Relaxed structures: Pnma YCuS2(100) on P-4m2 AlGaAs2(001) [zincblende (100)]

4 cells of YCuS2(100) on 6 of AlGaAs2(001), with [010] along [010]; the film is strained by +1.7% and −3.8% in the plane and +1.7% along its normal. The learned potential PET-MAD placed the film on the substrate, for up to three pairs of terminations. DFT then relaxed up to 6 Å on each side of the interface, with the rest of the substrate held and the rest of the film rigid, and the same atoms of each slab alone.

The interface (24 Al, 48 As, 24 Cu, 24 Ga, 48 S and 24 Y atoms), relaxed in r2SCAN+rVV10:
192
Lattice="0 7.9918 0 -11.9877 -3.9959 0 0 0 56" pbc="T T F"
Ga -7.992 0 7.339
Ga 0 0 7.339
Ga -3.996 3.996 7.339
As -7.992 -2.283 7.391
As -3.996 1.713 7.391
As -7.994 2.283 7.387
As -0.003 2.283 7.387
As 0 5.709 7.391
As -3.998 6.279 7.387
Al -9.991 -2.001 8.882
Al -9.991 1.995 8.884
Al -5.995 1.995 8.882
Al -1.999 1.995 8.884
Al -5.995 5.99 8.884
Al -1.999 5.991 8.882
As -9.984 -0.004 10.32
As -5.999 -0.002 10.32
As -1.992 -0.004 10.32
As -9.995 3.994 10.32
As -5.988 3.992 10.32
As -2.003 3.994 10.32
Ga -7.992 0 11.733
Ga -3.996 0 11.733
Ga 0 0 11.733
Ga -7.992 3.996 11.733
Ga -3.996 3.996 11.733
Ga 0 3.996 11.733
As -7.992 -1.998 13.154
As -7.992 1.998 13.154
As -3.996 1.998 13.154
As 0 1.998 13.154
As -3.996 5.994 13.154
As 0 5.994 13.154
Al -9.99 -1.998 14.569
Al -5.994 -1.998 14.569
Al -9.99 1.998 14.569
Al -5.994 1.998 14.569
Al -1.998 1.998 14.569
Al -1.998 5.994 14.569
As -9.99 0 15.984
As -5.994 0 15.984
As -1.998 0 15.984
As -9.99 3.996 15.984
As -5.994 3.996 15.984
As -1.998 3.996 15.984
Ga -7.992 0 17.405
Ga -3.996 0 17.405
Ga 0 0 17.405
Ga -7.992 3.996 17.405
Ga -3.996 3.996 17.405
Ga 0 3.996 17.405
As -7.992 -1.998 18.826
As -7.992 1.998 18.826
As -3.996 1.998 18.826
As 0 1.998 18.826
As -3.996 5.994 18.826
As 0 5.994 18.826
Al -9.99 -1.998 20.241
Al -5.994 -1.998 20.241
Al -9.99 1.998 20.241
Al -5.994 1.998 20.241
Al -1.998 1.998 20.241
Al -1.998 5.994 20.241
As -9.99 0 21.656
As -5.994 0 21.656
As -1.998 0 21.656
As -9.99 3.996 21.656
As -5.994 3.996 21.656
As -1.998 3.996 21.656
Ga -7.978 0.002 22.948
Ga -7.988 3.998 22.985
Ga -0.011 0.001 23.11
Ga -3.992 3.997 23.131
Ga -0.019 3.997 23.118
Ga -4.006 0.002 23.166
As -7.95 -1.971 24.273
As -7.951 1.976 24.274
As -4.016 2.031 24.638
As -0.049 1.991 24.582
As -4.017 5.964 24.637
As -0.051 6.003 24.583
Al -9.858 -1.896 25.72
Al -9.86 1.901 25.721
Al -6.164 -2.025 25.904
Al -6.164 2.03 25.904
Al -2.024 2.01 26.124
Al -2.025 5.985 26.125
As -9.358 3.998 26.877
As -9.441 0.002 27.217
As -6.39 0.003 27.255
As -6.881 3.998 27.27
As -1.918 0.003 27.62
Ga -11.697 -0.004 27.653
As -2.076 3.998 27.682
Ga -4.234 0.004 28.215
Ga -9.41 4.004 29.313
S -11.235 -2.005 29.561
S -4.914 1.929 29.629
S -11.235 2.017 29.561
S -4.914 6.072 29.63
Y -6.661 0.006 30.337
Y -6.535 4.001 30.291
Y -0.804 0.005 30.416
Y -0.738 4.004 30.607
S -8.075 -1.968 31.722
Cu -10.409 -1.943 31.701
Cu -10.409 1.965 31.701
S -8.075 1.983 31.722
Cu -4.436 2.006 31.825
S -2.126 2.001 31.824
Cu -4.437 6.004 31.827
S -2.127 6.006 31.825
S -11.18 4.004 32.746
S -11.15 0.008 32.831
S -5.219 0.008 32.796
S -5.215 4.003 32.788
Cu -8.819 0.01 32.859
Cu -2.927 0.012 32.929
Cu -8.868 4.011 32.862
Cu -2.93 4.005 32.932
Y -6.637 -1.989 34.099
Y -6.637 2.004 34.098
Y -0.614 1.996 34.117
Y -0.614 6.01 34.117
S -8.103 0.007 35.043
S -2.109 0.007 35.043
S -8.103 4.003 35.043
S -2.109 4.003 35.043
S -11.1 -1.991 36.324
S -11.1 2.005 36.324
S -5.106 2.005 36.324
S -5.106 6 36.324
Y -9.617 0.004 37.265
Y -3.623 0.004 37.265
Y -9.617 4 37.265
Y -3.623 4 37.265
Cu -11.914 -1.981 38.451
Cu -11.914 2.015 38.451
Cu -5.92 2.015 38.451
Cu -5.92 6.011 38.451
S -8.208 -1.978 38.597
S -8.208 2.018 38.597
S -2.214 2.018 38.597
S -2.214 6.014 38.597
S -11.151 0.012 39.582
S -5.157 0.012 39.582
S -11.151 4.008 39.582
S -5.157 4.008 39.582
Cu -7.446 0.021 39.731
Cu -1.452 0.021 39.731
Cu -7.446 4.017 39.731
Cu -1.452 4.017 39.731
Y -9.741 -1.973 40.912
Y -9.741 2.023 40.912
Y -3.747 2.023 40.912
Y -3.747 6.019 40.912
S -8.26 0.021 41.859
S -2.266 0.021 41.859
S -8.26 4.016 41.859
S -2.266 4.016 41.859
S -11.256 -1.978 43.134
S -11.256 2.018 43.134
S -5.263 2.018 43.134
S -5.263 6.013 43.134
Y -6.731 0.021 44.072
Y -0.737 0.021 44.072
Y -6.731 4.017 44.072
Y -0.737 4.017 44.072
Cu -10.491 -1.974 45.282
Cu -10.491 2.022 45.282
Cu -4.497 2.022 45.282
Cu -4.497 6.018 45.282
S -8.195 -1.977 45.36
S -8.195 2.019 45.36
S -2.201 2.019 45.36
S -2.201 6.015 45.36
S -11.23 0.019 46.401
S -5.236 0.019 46.401
S -11.23 4.015 46.401
S -5.236 4.015 46.401
Cu -8.934 0.028 46.569
Cu -2.94 0.028 46.569
Cu -8.934 4.024 46.569
Cu -2.94 4.024 46.569
Y -6.823 -1.978 47.626
Y -6.823 2.018 47.626
Y -0.829 2.018 47.626
Y -0.829 6.014 47.626
S -8.119 0.018 48.687
S -2.125 0.018 48.687
S -8.119 4.014 48.687
S -2.125 4.014 48.687

The strained slab of Pnma YCuS2(100) alone (24 Cu, 48 S and 24 Y atoms), relaxed in r2SCAN+rVV10:
96
Lattice="0 7.9918 0 -11.9877 -3.9959 0 0 0 33.6" pbc="T T F"
S -11.196 -1.99 7.218
S -11.196 2.006 7.218
S -5.202 2.006 7.218
S -5.202 6.002 7.218
Y -6.501 0.008 8.268
Y -0.507 0.008 8.268
Y -6.501 4.004 8.268
Y -0.507 4.004 8.268
Cu -10.391 -1.988 9.347
Cu -10.391 2.008 9.347
Cu -4.397 2.008 9.347
Cu -4.397 6.004 9.347
S -8.1 -1.99 9.472
S -8.1 2.006 9.472
S -2.107 2.006 9.472
S -2.107 6.002 9.472
S -11.126 0.008 10.545
S -5.132 0.007 10.545
S -11.126 4.003 10.545
S -5.132 4.003 10.545
Cu -8.825 0.01 10.594
Cu -2.831 0.01 10.594
Cu -8.825 4.006 10.594
Cu -2.831 4.006 10.594
Y -6.613 -1.99 11.823
Y -6.613 2.006 11.823
Y -0.619 2.006 11.823
Y -0.619 6.001 11.823
S -8.082 0.008 12.754
S -2.088 0.008 12.754
S -8.082 4.004 12.754
S -2.088 4.004 12.754
S -11.078 -1.991 14.035
S -11.078 2.005 14.035
S -5.084 2.005 14.035
S -5.084 6.001 14.035
Y -9.595 0.005 14.976
Y -3.602 0.005 14.976
Y -9.595 4.001 14.976
Y -3.602 4.001 14.976
Cu -11.892 -1.98 16.163
Cu -11.892 2.015 16.163
Cu -5.898 2.015 16.163
Cu -5.898 6.011 16.163
S -8.186 -1.978 16.308
S -8.186 2.018 16.308
S -2.193 2.018 16.308
S -2.193 6.014 16.308
S -11.13 0.013 17.294
S -5.136 0.013 17.294
S -11.13 4.008 17.294
S -5.136 4.008 17.294
Cu -7.425 0.021 17.443
Cu -1.431 0.021 17.443
Cu -7.425 4.017 17.443
Cu -1.431 4.017 17.443
Y -9.719 -1.972 18.624
Y -9.719 2.024 18.624
Y -3.725 2.023 18.624
Y -3.725 6.019 18.624
S -8.239 0.021 19.571
S -2.245 0.021 19.571
S -8.239 4.017 19.571
S -2.245 4.017 19.571
S -11.235 -1.978 20.845
S -11.235 2.018 20.845
S -5.241 2.018 20.845
S -5.241 6.014 20.845
Y -6.71 0.022 21.783
Y -0.716 0.022 21.783
Y -6.71 4.018 21.783
Y -0.716 4.018 21.783
Cu -10.47 -1.973 22.994
Cu -10.47 2.023 22.994
Cu -4.476 2.022 22.994
Cu -4.476 6.018 22.994
S -8.173 -1.976 23.071
S -8.173 2.02 23.071
S -2.179 2.02 23.071
S -2.179 6.016 23.071
S -11.208 0.019 24.113
S -5.215 0.019 24.113
S -11.208 4.015 24.113
S -5.215 4.015 24.113
Cu -8.913 0.029 24.28
Cu -2.919 0.029 24.28
Cu -8.913 4.025 24.28
Cu -2.919 4.025 24.28
Y -6.802 -1.978 25.338
Y -6.802 2.018 25.338
Y -0.808 2.018 25.338
Y -0.808 6.014 25.338
S -8.098 0.018 26.399
S -2.104 0.018 26.399
S -8.098 4.014 26.399
S -2.104 4.014 26.399
